Relaxed point defects in Sc2O3 (Ia-3)

Each is one defect in a periodic cell, named by the atoms that it adds and removes. Nearby atoms may have rearranged, and its site needn't be the most stable one. Unless it was free, the lattice is the bulk crystal's, which may come from another functional.

Ti in place of one Sc atom (O96Sc63Ti, charge +1), relaxed in r2SCAN:
160
Lattice="-9.8356 -9.8356 0 -9.8356 0 -9.8356 0 -9.8356 -9.8356" pbc="T T T"
O -11.154 -11.077 -18.839
O -13.809 -13.352 -18.386
O -16.045 -15.689 -18.273
Sc -12.642 -14.747 -17.212
Sc -11.925 -9.846 -17.215
Sc -14.755 -12.294 -16.86
Sc -9.81 -7.375 -16.853
O -13.455 -10.771 -16.156
O -16.045 -13.812 -16.143
O -10.774 -11.229 -16.074
O -8.54 -8.903 -16.14
O -15.69 -18.274 -16.045
O -13.813 -16.144 -16.044
O -18.274 -16.046 -15.689
O -13.361 -13.464 -15.695
O -11.229 -8.55 -15.727
Sc -12.294 -16.86 -14.755
Sc -14.752 -14.752 -14.752
Sc -12.296 -11.946 -14.758
Sc -9.832 -9.839 -14.752
Sc -17.213 -12.642 -14.746
Sc -7.372 -7.73 -14.742
O -13.352 -18.387 -13.808
O -16.144 -16.044 -13.812
O -11.233 -13.469 -13.815
O -8.447 -11.128 -13.815
O -13.357 -8.55 -13.818
O -10.771 -16.157 -13.455
O -15.695 -13.362 -13.463
O -13.816 -11.233 -13.468
O -8.901 -8.446 -13.465
O -10.773 -6.314 -13.468
O -13.464 -15.696 -13.362
O -18.387 -13.809 -13.351
O -8.55 -13.819 -13.356
O -11.125 -10.776 -13.372
O -6.203 -8.897 -13.356
Sc -14.746 -17.212 -12.641
Sc -9.838 -12.297 -12.644
Sc -16.86 -14.755 -12.294
Sc -11.946 -14.759 -12.296
Sc -2.815 -9.86 -12.295
Sc -12.644 -9.838 -12.297
Sc -7.729 -9.837 -12.292
Sc -11.941 -4.928 -12.298
Sc -9.846 -17.216 -11.925
Sc -14.758 -12.296 -11.946
Sc -4.927 -12.298 -11.94
Sc -9.833 -7.378 -11.941
O -11.076 -18.84 -11.152
O -8.55 -15.728 -11.229
O -13.469 -13.816 -11.233
O -16.074 -10.774 -11.229
O -6.205 -10.77 -11.225
O -11.124 -8.897 -11.23
O -8.542 -5.856 -11.224
O -10.776 -13.373 -11.125
O -18.84 -11.154 -11.077
O -8.898 -11.231 -11.124
O -13.815 -8.447 -11.127
O -3.944 -8.441 -11.12
O -5.852 -6.314 -11.121
O -10.768 -3.53 -11.13
O -11.229 -16.075 -10.774
O -16.156 -13.455 -10.77
O -6.314 -13.468 -10.773
O -13.372 -11.125 -10.776
O -3.53 -11.131 -10.768
O -8.439 -8.546 -10.772
O -11.225 -6.205 -10.77
Sc -12.295 -2.816 -9.859
Sc -7.375 -16.854 -9.81
Sc -9.839 -14.752 -9.832
Sc -12.297 -12.645 -9.837
Sc -17.217 -11.925 -9.846
Sc -7.378 -11.941 -9.833
Sc -14.752 -9.833 -9.838
Sc -9.835 -9.835 -9.835
Sc -4.918 -9.839 -9.832
Ti 0.001 -9.833 -9.833
Sc -12.292 -7.729 -9.836
Sc -2.455 -7.746 -9.825
Sc -7.373 -7.026 -9.833
Sc -9.832 -4.919 -9.838
Sc -4.918 -4.918 -9.835
O -8.446 -13.466 -8.9
O -11.232 -11.124 -8.898
O -16.14 -8.54 -8.903
O -6.298 -8.546 -8.894
O -13.357 -6.203 -8.897
O -3.514 -6.215 -8.9
O -8.442 -3.596 -8.896
O -15.727 -11.23 -8.55
O -0.827 -8.519 -8.595
O -8.903 -16.14 -8.54
O -13.819 -13.357 -8.549
O -5.855 -11.224 -8.543
O -10.773 -8.44 -8.546
O -8.895 -6.298 -8.545
O -8.595 -0.83 -8.519
O -11.128 -13.815 -8.446
O -8.546 -10.773 -8.44
O -13.466 -8.901 -8.445
O -3.596 -8.897 -8.441
O -6.202 -5.855 -8.438
O -11.121 -3.944 -8.44
Sc -9.837 -12.292 -7.729
Sc -14.743 -7.373 -7.73
Sc -4.912 -7.375 -7.725
Sc -9.826 -2.455 -7.746
Sc -7.73 -14.743 -7.372
Sc -16.855 -9.811 -7.375
Sc -11.942 -9.834 -7.378
Sc -7.027 -9.833 -7.373
Sc -7.725 -4.912 -7.374
Sc -2.811 -4.916 -7.376
Sc -9.833 -7.373 -7.026
Sc -4.925 -2.458 -7.029
O -13.468 -10.773 -6.314
O -8.546 -8.895 -6.298
O -11.121 -5.852 -6.313
O -1.284 -5.861 -6.319
O -6.207 -3.975 -6.308
O -8.898 -13.356 -6.202
O -10.77 -11.225 -6.204
O -5.855 -8.438 -6.202
O -3.975 -6.309 -6.207
O -8.9 -3.514 -6.214
O -6.314 -11.121 -5.852
O -11.224 -8.543 -5.855
O -8.438 -6.203 -5.855
O -3.527 -3.627 -5.858
O -6.319 -1.284 -5.861
Sc -12.298 -11.941 -4.927
Sc -9.838 -9.832 -4.918
Sc -4.918 -9.835 -4.917
Sc -7.375 -7.725 -4.911
Sc -2.458 -7.03 -4.924
Sc -9.835 -4.918 -4.917
Sc -4.918 -4.918 -4.918
Sc 0 -4.917 -4.917
Sc -7.377 -2.81 -4.915
Sc -4.917 0 -4.917
O -6.309 -6.207 -3.975
O -1.397 -3.625 -3.98
O -8.441 -11.121 -3.944
O -8.897 -8.442 -3.595
O -5.858 -3.527 -3.626
O -3.981 -1.397 -3.625
O -11.13 -10.767 -3.53
O -6.215 -8.9 -3.514
O -3.626 -5.859 -3.527
Sc -9.86 -12.295 -2.815
Sc -4.915 -7.377 -2.81
Sc -7.746 -9.827 -2.454
Sc -7.029 -4.925 -2.458
O -3.625 -3.981 -1.396
O -5.861 -6.319 -1.283
O -8.519 -8.595 -0.827
Sc -4.917 -4.917 0.001

Ti in place of one Sc atom (O48Sc31Ti, charge +1), loosely relaxed in HSE06:
80
Lattice="0 0 -9.8356 0 9.8356 0 9.8356 0 0" pbc="T T T"
Ti 0.001 0.005 -9.834
Sc 7.376 2.091 -9.831
Sc 2.463 2.815 -9.811
O 8.522 8.595 -9.005
O 3.546 1.299 -8.902
O 6.319 3.621 -8.901
O 1.385 6.243 -8.901
O 9.008 1.307 -8.601
O 5.859 6.318 -8.555
O 6.243 0.937 -8.453
O 0.935 3.547 -8.54
O 8.542 5.895 -8.452
O 3.939 8.45 -8.547
O 1.238 9.006 -8.528
O 3.622 3.979 -8.446
Sc 4.93 2.466 -7.729
Sc 0.006 7.377 -7.749
Sc 2.814 0.028 -7.373
Sc 2.107 4.932 -7.371
Sc 7.027 4.927 -7.379
Sc 7.743 9.826 -7.379
Sc 0.025 2.466 -7.023
Sc 4.905 7.374 -7.03
O 1.296 0.937 -6.29
O 8.551 3.976 -6.319
O 3.62 5.862 -6.304
O 6.213 8.897 -6.325
O 3.978 1.393 -6.213
O 5.861 3.533 -6.216
O 0.935 6.32 -6.216
O 8.897 8.448 -6.244
O 8.45 1.29 -5.898
O 1.39 3.623 -5.859
O 6.302 6.214 -5.866
O 3.516 8.552 -5.863
Sc 4.917 0 -4.922
Sc 2.465 2.108 -4.906
Sc 7.374 2.806 -4.932
Sc 4.918 4.918 -4.921
Sc 9.834 4.918 -4.919
Sc 2.458 7.028 -4.911
Sc 7.368 7.726 -4.932
Sc 9.834 9.834 -4.919
O 6.317 1.282 -3.978
O 3.534 3.622 -3.975
O 8.442 6.21 -3.983
O 1.385 8.544 -3.943
O 0.936 1.386 -3.595
O 8.896 3.514 -3.624
O 3.97 6.301 -3.624
O 5.854 8.444 -3.628
O 3.622 0.938 -3.518
O 6.212 3.972 -3.536
O 1.282 5.86 -3.52
O 8.536 8.899 -3.548
Sc 4.928 2.459 -2.809
Sc 9.807 7.372 -2.816
Sc 2.089 0.008 -2.461
Sc 2.804 4.905 -2.463
Sc 7.724 4.906 -2.47
Sc 7.021 9.807 -2.466
Sc 9.825 2.458 -2.094
Sc 4.905 7.369 -2.113
O 1.288 3.94 -1.387
O 6.208 5.855 -1.395
O 3.593 8.898 -1.39
O 8.595 0.83 -1.312
O 5.894 1.385 -1.293
O 3.975 3.518 -1.286
O 8.898 6.288 -1.301
O 0.833 8.525 -1.244
O 8.448 3.593 -0.941
O 3.514 6.213 -0.941
O 6.287 8.538 -0.938
O 1.306 1.237 -0.829
Sc 4.915 0 -0.003
Sc 4.918 4.918 -0.002
Sc 9.833 4.918 -0.001
Sc 7.372 7.02 -0.031
Sc 2.457 7.745 -0.012

Ti in place of one Sc atom (O48Sc31Ti, atomic moments summing to 0.9 μB), loosely relaxed in HSE06:
80
Lattice="0 0 -9.8356 0 9.8356 0 9.8356 0 0" pbc="T T T"
Sc 7.383 2.099 -9.834
O 3.527 1.296 -8.902
O 6.307 3.627 -8.9
O 1.386 6.217 -8.901
O 8.463 8.562 -8.915
O 8.908 1.371 -8.561
O 0.933 3.535 -8.546
O 5.852 6.315 -8.547
O 3.962 8.45 -8.546
O 1.269 8.92 -8.474
O 6.209 0.94 -8.449
O 3.619 3.978 -8.449
O 8.541 5.87 -8.448
Sc 4.918 2.463 -7.731
Sc 9.835 7.389 -7.744
Sc 2.799 0.007 -7.385
Sc 2.101 4.924 -7.378
Sc 7.02 4.924 -7.382
Sc 7.736 9.832 -7.389
Sc 9.832 2.457 -7.035
Sc 4.91 7.381 -7.026
O 1.287 0.942 -6.308
O 8.541 3.983 -6.314
O 3.621 5.86 -6.309
O 6.207 8.899 -6.314
O 3.97 1.393 -6.215
O 5.853 3.533 -6.213
O 0.934 6.314 -6.214
O 8.894 8.449 -6.214
O 8.444 1.294 -5.871
O 1.386 3.627 -5.862
O 6.303 6.213 -5.861
O 3.52 8.548 -5.86
Sc 4.915 0.004 -4.921
Sc 9.832 0.003 -4.919
Sc 2.455 2.109 -4.917
Sc 7.375 2.814 -4.926
Sc 4.915 4.922 -4.921
Sc 9.831 4.921 -4.92
Sc 2.452 7.028 -4.918
Sc 7.372 7.732 -4.924
O 6.308 1.295 -3.982
O 3.526 3.629 -3.981
O 8.441 6.215 -3.978
O 1.386 8.547 -3.971
O 0.933 1.395 -3.625
O 8.892 3.527 -3.628
O 3.973 6.309 -3.628
O 5.855 8.449 -3.627
O 3.622 0.943 -3.527
O 6.207 3.982 -3.532
O 1.287 5.86 -3.527
O 8.538 8.902 -3.534
Sc 4.919 2.46 -2.813
Sc 9.829 7.387 -2.808
Sc 2.089 0.01 -2.454
Sc 7.027 0.001 -2.455
Sc 2.806 4.917 -2.46
Sc 7.726 4.919 -2.462
Sc 9.826 2.454 -2.098
Sc 4.911 7.379 -2.11
O 8.555 0.926 -1.37
O 1.287 3.972 -1.391
O 6.207 5.864 -1.393
O 3.618 8.902 -1.395
O 5.863 1.392 -1.294
O 3.974 3.528 -1.294
O 8.895 6.309 -1.295
O 0.919 8.472 -1.28
O 1.361 1.278 -0.924
O 8.441 3.625 -0.941
O 3.521 6.214 -0.942
O 6.301 8.545 -0.94
Sc 4.913 0.003 -0.004
Ti 9.831 0.005 -0.002
Sc 2.447 2.807 -0.001
Sc 4.916 4.92 -0.003
Sc 9.83 4.921 -0.002
Sc 7.381 7.032 -0.005
Sc 2.446 7.744 -0.009

Ti in place of one Sc atom (O48Sc31Ti, charge -1, atomic moments summing to 1.7 μB), loosely relaxed in HSE06:
80
Lattice="0 0 -9.8356 0 9.8356 0 9.8356 0 0" pbc="T T T"
Sc 7.391 7.038 -9.824
O 3.527 1.292 -8.9
O 6.298 3.623 -8.899
O 1.388 6.198 -8.904
O 8.379 8.509 -8.81
O 6.19 0.938 -8.451
O 8.843 1.415 -8.52
O 0.938 3.526 -8.549
O 8.539 5.831 -8.452
O 5.853 6.302 -8.541
O 3.987 8.447 -8.546
O 3.624 3.976 -8.449
O 1.305 8.845 -8.41
Sc 4.912 2.455 -7.732
Sc 9.822 7.392 -7.742
Sc 7.722 0.003 -7.387
Sc 2.099 4.917 -7.386
Sc 7.023 4.909 -7.385
Sc 2.794 9.829 -7.396
Sc 9.825 2.445 -7.042
Sc 4.919 7.381 -7.025
O 1.289 0.94 -6.313
O 8.539 3.979 -6.304
O 3.626 5.855 -6.313
O 6.205 8.895 -6.3
O 3.974 1.39 -6.212
O 5.854 3.526 -6.208
O 0.936 6.301 -6.214
O 8.898 8.447 -6.191
O 1.389 3.625 -5.864
O 6.308 6.207 -5.859
O 3.529 8.542 -5.861
O 8.45 1.294 -5.84
Sc 0 -0.001 -4.919
Sc 4.918 0 -4.92
Sc 2.453 2.104 -4.922
Sc 7.384 2.81 -4.915
Sc 0 4.917 -4.92
Sc 4.916 4.918 -4.921
Sc 2.451 7.022 -4.928
Sc 7.381 7.731 -4.917
O 6.306 1.294 -3.979
O 3.528 3.628 -3.981
O 8.445 6.209 -3.978
O 1.387 8.539 -4
O 0.934 1.389 -3.65
O 8.896 3.535 -3.627
O 3.979 6.308 -3.63
O 5.858 8.445 -3.628
O 3.629 0.939 -3.541
O 6.207 3.979 -3.528
O 1.294 5.858 -3.535
O 8.543 8.896 -3.527
Sc 4.913 2.451 -2.814
Sc 0.006 7.391 -2.8
Sc 2.808 4.922 -2.456
Sc 7.735 4.92 -2.454
Sc 2.109 9.833 -2.455
Sc 7.039 0.006 -2.444
Sc 0.011 2.444 -2.099
Sc 4.922 7.38 -2.106
O 8.527 0.99 -1.429
O 1.293 4.005 -1.386
O 6.208 5.857 -1.392
O 3.641 8.896 -1.393
O 5.846 1.387 -1.293
O 3.982 3.535 -1.299
O 8.896 6.311 -1.292
O 0.99 8.42 -1.32
O 1.454 1.326 -1.032
O 8.445 3.636 -0.938
O 3.533 6.211 -0.943
O 6.307 8.544 -0.94
Ti 0 0.002 -0.001
Sc 7.391 2.101 -0.001
Sc 2.442 2.795 -0.017
Sc 4.917 4.919 -0.001
Sc 9.833 4.918 -0.002
Sc 2.445 7.735 -0.003
Sc 4.914 9.834 -0.004

Mo in place of one Sc atom (MoO48Sc31, charge +3), loosely relaxed in r2SCAN:
80
Lattice="0 0 -9.8356 0 9.8356 0 9.8356 0 0" pbc="T T T"
Sc 2.494 2.839 -9.787
O 8.542 8.627 -9.078
O 3.546 1.298 -8.905
O 6.323 3.626 -8.905
O 1.38 6.261 -8.891
O 9.081 1.292 -8.631
O 5.854 6.323 -8.562
O 6.261 0.948 -8.457
O 0.932 3.547 -8.54
O 3.92 8.447 -8.548
O 1.207 9.076 -8.547
O 3.627 3.984 -8.44
O 8.544 5.915 -8.448
Sc 4.933 2.476 -7.717
Sc 9.834 7.329 -7.708
Sc 2.118 4.936 -7.363
Sc 7.027 4.935 -7.369
Sc 7.703 -0.001 -7.331
Sc 2.837 0.051 -7.343
Sc 0.049 2.497 -6.998
Sc 4.897 7.365 -7.032
O 1.296 0.934 -6.29
O 8.557 3.982 -6.323
O 3.62 5.866 -6.304
O 8.887 8.454 -6.263
O 6.207 8.9 -6.328
O 3.982 1.398 -6.207
O 5.865 3.534 -6.216
O 0.932 6.325 -6.21
O 8.445 1.289 -5.917
O 1.397 3.63 -5.853
O 6.3 6.214 -5.87
O 3.513 8.561 -5.858
Sc -0.001 0 -4.919
Sc 4.918 0.001 -4.921
Sc 2.473 2.12 -4.902
Sc 7.364 2.805 -4.939
Sc 4.917 4.918 -4.921
Sc 9.834 4.919 -4.921
Sc 2.468 7.03 -4.905
Sc 7.359 7.714 -4.938
O 6.321 1.275 -3.983
O 3.535 3.62 -3.971
O 8.435 6.205 -3.987
O 1.39 8.545 -3.923
O 0.945 1.381 -3.573
O 8.901 3.511 -3.631
O 3.967 6.3 -3.624
O 5.851 8.438 -3.633
O 3.628 0.934 -3.515
O 6.214 3.968 -3.538
O 1.276 5.855 -3.517
O 8.536 8.901 -3.549
Sc 4.936 2.468 -2.808
Sc 9.783 7.339 -2.842
Sc 2.13 0 -2.512
Sc 2.803 4.898 -2.473
Sc 7.713 4.902 -2.478
Sc 6.995 9.785 -2.497
Sc 9.832 2.509 -2.134
Sc 4.902 7.359 -2.123
O 1.288 3.92 -1.393
O 6.204 5.849 -1.401
O 3.573 8.888 -1.385
O 8.629 0.751 -1.292
O 5.914 1.391 -1.291
O 3.98 3.514 -1.278
O 8.901 6.289 -1.3
O 0.759 8.544 -1.21
O 8.452 3.573 -0.951
O 3.51 6.207 -0.939
O 6.287 8.538 -0.937
O 1.288 1.204 -0.756
Sc 7.34 6.997 -0.054
Sc 4.917 -0.001 -0.003
Mo 9.833 0.002 0.001
Sc 7.328 2.131 -0.003
Sc 4.917 4.919 -0.001
Sc 9.833 4.917 -0.002
Sc 2.507 7.703 -0.002

Mo in place of one Sc atom (MoO48Sc31, charge +1, atomic moments summing to 1.9 μB), loosely relaxed in r2SCAN:
80
Lattice="0 0 -9.8356 0 9.8356 0 9.8356 0 0" pbc="T T T"
Sc 7.365 2.104 -9.823
Sc 2.466 2.811 -9.825
O 3.532 1.291 -8.901
O 6.321 3.626 -8.899
O 1.384 6.237 -8.899
O 8.448 8.571 -8.914
O 8.944 1.325 -8.563
O 5.853 6.316 -8.552
O 3.939 8.442 -8.551
O 0.933 3.53 -8.549
O 1.231 8.975 -8.489
O 6.216 0.94 -8.44
O 3.625 3.981 -8.446
O 8.543 5.872 -8.446
Sc 4.92 2.467 -7.728
Sc 9.818 7.362 -7.726
Sc 2.817 0.025 -7.371
Sc 2.109 4.928 -7.379
Sc 7.024 4.925 -7.373
Sc 7.711 9.823 -7.351
Sc 0.019 2.465 -7.021
Sc 4.903 7.372 -7.031
O 1.29 0.934 -6.31
O 8.551 3.976 -6.32
O 3.623 5.859 -6.31
O 6.197 8.889 -6.313
O 3.979 1.394 -6.212
O 5.859 3.526 -6.21
O 0.932 6.319 -6.212
O 8.889 8.439 -6.212
O 8.441 1.289 -5.88
O 1.393 3.631 -5.865
O 6.305 6.207 -5.861
O 3.513 8.553 -5.863
Sc 4.917 0 -4.92
Sc 9.834 0 -4.92
Sc 2.465 2.117 -4.92
Sc 7.375 2.808 -4.925
Sc 4.917 4.917 -4.92
Sc 9.834 4.917 -4.92
Sc 2.457 7.027 -4.915
Sc 7.368 7.718 -4.921
O 6.32 1.281 -3.978
O 3.528 3.627 -3.98
O 8.439 6.204 -3.976
O 1.392 8.546 -3.961
O 0.944 1.396 -3.628
O 8.901 3.516 -3.629
O 3.974 6.309 -3.631
O 5.854 8.441 -3.628
O 3.636 0.946 -3.528
O 6.21 3.976 -3.53
O 1.282 5.859 -3.521
O 8.544 8.901 -3.53
Sc 4.93 2.463 -2.811
Sc 9.814 7.369 -2.82
Sc 2.122 0.011 -2.489
Sc 2.809 4.91 -2.468
Sc 7.725 4.907 -2.461
Sc 7.016 9.81 -2.469
Sc 0.014 2.473 -2.115
Sc 4.913 7.368 -2.113
O 8.602 0.86 -1.352
O 1.29 3.963 -1.395
O 6.209 5.854 -1.394
O 3.618 8.895 -1.4
O 5.894 1.392 -1.29
O 3.98 3.519 -1.289
O 8.9 6.305 -1.291
O 0.888 8.509 -1.277
O 1.385 1.264 -0.927
O 8.45 3.599 -0.941
O 3.512 6.209 -0.942
O 6.301 8.544 -0.94
Sc 4.917 0 -0.002
Mo 9.834 0 -0.003
Sc -0.001 4.917 -0.002
Sc 4.916 4.917 -0.003
Sc 7.367 7.025 -0.014
Sc 2.468 7.731 -0.019

Mo in place of one Sc atom (MoO48Sc31, charge -1, atomic moments summing to 2 μB), relaxed in r2SCAN:
80
Lattice="0 0 -9.8356 0 9.8356 0 9.8356 0 0" pbc="T T T"
Sc 2.394 2.764 -9.789
Sc 7.386 7.046 -9.83
Mo 0.096 0.097 -9.741
O 3.576 1.293 -8.935
O 6.299 3.636 -8.898
O 1.393 6.19 -8.908
O 8.446 8.559 -8.856
O 3.98 8.451 -8.556
O 8.781 1.452 -8.532
O 0.903 3.576 -8.545
O 8.531 5.855 -8.45
O 5.849 6.317 -8.547
O 6.189 0.929 -8.446
O 3.618 3.972 -8.436
O 1.305 8.781 -8.385
Sc 4.918 2.454 -7.734
Sc 9.822 7.359 -7.718
Sc 7.716 0.001 -7.38
Sc 2.762 0.051 -7.442
Sc 2.1 4.918 -7.383
Sc 7.025 4.915 -7.377
Sc 0.047 2.398 -7.073
Sc 4.9 7.387 -7.029
O 1.29 0.904 -6.261
O 8.549 3.977 -6.319
O 3.626 5.856 -6.314
O 6.199 8.892 -6.313
O 3.97 1.403 -6.219
O 5.854 3.525 -6.21
O 0.938 6.3 -6.201
O 8.883 8.429 -6.191
O 8.45 1.281 -5.856
O 1.402 3.618 -5.866
O 6.306 6.208 -5.856
O 3.516 8.551 -5.862
Sc 4.909 0.001 -4.935
Sc 2.454 2.103 -4.918
Sc 7.386 2.807 -4.936
Sc -0.001 4.904 -4.927
Sc 4.915 4.916 -4.923
Sc 2.46 7.026 -4.923
Sc 7.374 7.723 -4.914
Sc 9.83 9.826 -4.912
O 6.316 1.289 -3.987
O 3.525 3.627 -3.982
O 8.446 6.208 -3.979
O 1.386 8.532 -3.982
O 0.928 1.393 -3.648
O 8.891 3.525 -3.639
O 3.981 6.306 -3.629
O 5.858 8.448 -3.631
O 3.636 0.94 -3.538
O 6.207 3.982 -3.531
O 1.289 5.851 -3.522
O 8.547 8.89 -3.511
Sc 4.916 2.46 -2.812
Sc 0.006 7.385 -2.79
Sc 7.047 0.007 -2.452
Sc 2.805 4.901 -2.451
Sc 7.723 4.924 -2.463
Sc 2.119 9.824 -2.479
Sc -0.001 2.459 -2.121
Sc 4.924 7.375 -2.115
O 8.558 0.982 -1.391
O 1.28 3.982 -1.387
O 6.206 5.859 -1.391
O 3.645 8.884 -1.409
O 5.855 1.387 -1.304
O 3.976 3.518 -1.288
O 8.89 6.326 -1.289
O 0.981 8.447 -1.278
O 1.451 1.306 -1.057
O 8.427 3.647 -0.955
O 3.525 6.199 -0.947
O 6.326 8.547 -0.948
Sc 7.36 2.121 -0.014
Sc 4.904 4.91 -0.001
Sc 9.824 4.924 -0.006
Sc 2.458 7.717 -0.001
Sc 4.924 9.83 -0.012

Mo in place of one Sc atom (MoO48Sc31, atomic moments summing to 2.8 μB), relaxed in r2SCAN:
80
Lattice="0 0 -9.8356 0 9.8356 0 9.8356 0 0" pbc="T T T"
O 3.523 1.288 -8.9
O 6.308 3.629 -8.898
O 1.393 6.203 -8.898
O 8.431 8.545 -8.878
O 8.874 1.401 -8.547
O 0.937 3.524 -8.55
O 5.855 6.312 -8.549
O 3.979 8.443 -8.546
O 6.201 0.939 -8.445
O 3.626 3.977 -8.446
O 8.543 5.856 -8.445
O 1.29 8.874 -8.436
Sc 4.916 2.46 -7.728
Sc 9.832 7.37 -7.728
Sc 2.805 0.002 -7.38
Sc 7.724 0.001 -7.373
Sc 2.107 4.917 -7.379
Sc 7.023 4.918 -7.378
Sc 0 2.458 -7.032
Sc 4.915 7.375 -7.026
O 1.287 0.938 -6.313
O 8.545 3.979 -6.314
O 3.627 5.855 -6.313
O 6.204 8.895 -6.312
O 3.976 1.392 -6.21
O 5.854 3.525 -6.209
O 0.937 6.309 -6.208
O 8.894 8.442 -6.205
O 8.443 1.29 -5.858
O 1.391 3.627 -5.861
O 6.31 6.206 -5.858
O 3.522 8.547 -5.86
Sc -0.001 0 -4.919
Sc 4.917 0 -4.92
Sc 2.458 2.109 -4.92
Sc 7.374 2.81 -4.922
Sc -0.001 4.917 -4.92
Sc 4.917 4.918 -4.92
Sc 2.459 7.024 -4.92
Sc 7.375 7.726 -4.919
O 6.312 1.288 -3.981
O 3.525 3.629 -3.983
O 8.442 6.207 -3.98
O 1.392 8.544 -3.982
O 0.938 1.394 -3.635
O 8.895 3.526 -3.633
O 3.978 6.31 -3.631
O 5.857 8.444 -3.631
O 3.629 0.94 -3.529
O 6.206 3.979 -3.527
O 1.288 5.857 -3.526
O 8.546 8.898 -3.527
Sc 4.919 2.459 -2.814
Sc 9.831 7.378 -2.81
Sc 2.109 -0.001 -2.469
Sc 2.809 4.915 -2.463
Sc 7.726 4.919 -2.461
Sc 7.027 9.833 -2.46
Sc 0.001 2.466 -2.113
Sc 4.918 7.376 -2.112
O 8.544 0.961 -1.405
O 1.289 3.98 -1.393
O 6.206 5.857 -1.395
O 3.631 8.895 -1.397
O 5.854 1.392 -1.293
O 3.978 3.523 -1.291
O 8.898 6.311 -1.291
O 0.96 8.433 -1.294
O 1.401 1.29 -0.963
O 8.44 3.632 -0.943
O 3.525 6.205 -0.943
O 6.31 8.546 -0.94
Mo 9.834 -0.001 -0.003
Sc 7.369 2.111 -0.004
Sc 2.455 2.806 0
Sc 4.917 4.918 -0.002
Sc 9.833 4.918 -0.001
Sc 7.378 7.027 -0.005
Sc 2.465 7.725 -0.001
Sc 4.916 9.835 -0.003

Mo in place of one Sc atom (MoO48Sc31, charge -3), loosely relaxed in r2SCAN:
80
Lattice="0 0 -9.8356 0 9.8356 0 9.8356 0 0" pbc="T T T"
Sc 4.906 0.018 -9.815
Sc 4.904 4.938 -9.83
Sc 9.825 4.942 -9.833
Sc 7.387 7.026 -9.802
Sc 2.484 7.774 -9.779
O 3.605 1.38 -9.06
O 6.294 3.627 -8.911
O 1.393 6.226 -8.92
O 8.467 8.55 -8.908
O 8.869 1.427 -8.591
O 0.923 3.539 -8.575
O 4.04 8.441 -8.558
O 3.609 3.999 -8.458
O 5.853 6.306 -8.541
O 1.286 9.013 -8.519
O 6.222 0.941 -8.449
O 8.536 5.829 -8.45
Sc 4.869 2.404 -7.762
Sc 0.15 7.479 -7.665
Sc 7.739 0 -7.385
Sc 2.076 4.907 -7.382
Sc 7.003 4.93 -7.376
Sc 9.812 2.467 -7.051
Mo 2.652 9.465 -7.066
Sc 4.853 7.432 -6.996
O 1.255 1.055 -6.451
O 8.509 3.977 -6.302
O 3.597 5.8 -6.319
O 6.243 8.915 -6.323
O 3.981 1.32 -6.239
O 5.826 3.496 -6.216
O 0.812 6.174 -6.233
O 8.851 8.414 -6.224
O 8.441 1.275 -5.893
O 1.39 3.62 -5.861
O 6.305 6.199 -5.844
O 3.756 8.421 -5.503
Sc 2.351 7.088 -5.077
Sc 0.206 9.715 -5.083
Sc 2.468 2.046 -4.986
Sc 4.971 0.032 -4.933
Sc 7.375 2.788 -4.946
Sc 4.887 4.932 -4.927
Sc 9.83 4.878 -4.909
Sc 7.385 7.727 -4.92
O 3.516 3.612 -4.001
O 8.428 6.184 -3.966
O 6.357 1.299 -3.949
O 1.411 8.496 -3.866
O 0.966 1.36 -3.676
O 8.873 3.489 -3.634
O 1.272 5.839 -3.551
O 4.006 6.279 -3.611
O 5.914 8.444 -3.607
O 3.665 0.953 -3.508
O 6.206 3.979 -3.535
O 8.58 8.873 -3.543
Sc 4.92 2.464 -2.815
Sc 0.004 7.38 -2.802
Sc 2.813 4.944 -2.502
Sc 7.714 4.912 -2.465
Sc 2.125 9.826 -2.473
Sc 7.065 9.816 -2.471
Sc 0.019 2.444 -2.151
Sc 4.914 7.382 -2.126
O 8.56 0.957 -1.421
O 1.279 3.991 -1.43
O 6.207 5.854 -1.39
O 3.641 8.899 -1.392
O 5.881 1.399 -1.305
O 3.988 3.56 -1.318
O 8.883 6.312 -1.287
O 0.937 8.442 -1.276
O 1.392 1.306 -0.982
O 8.444 3.632 -0.958
O 3.519 6.225 -0.934
O 6.333 8.543 -0.937
Sc 0.003 0.013 -0.022
Sc 7.368 2.122 -0.02
Sc 2.466 2.822 -0.025
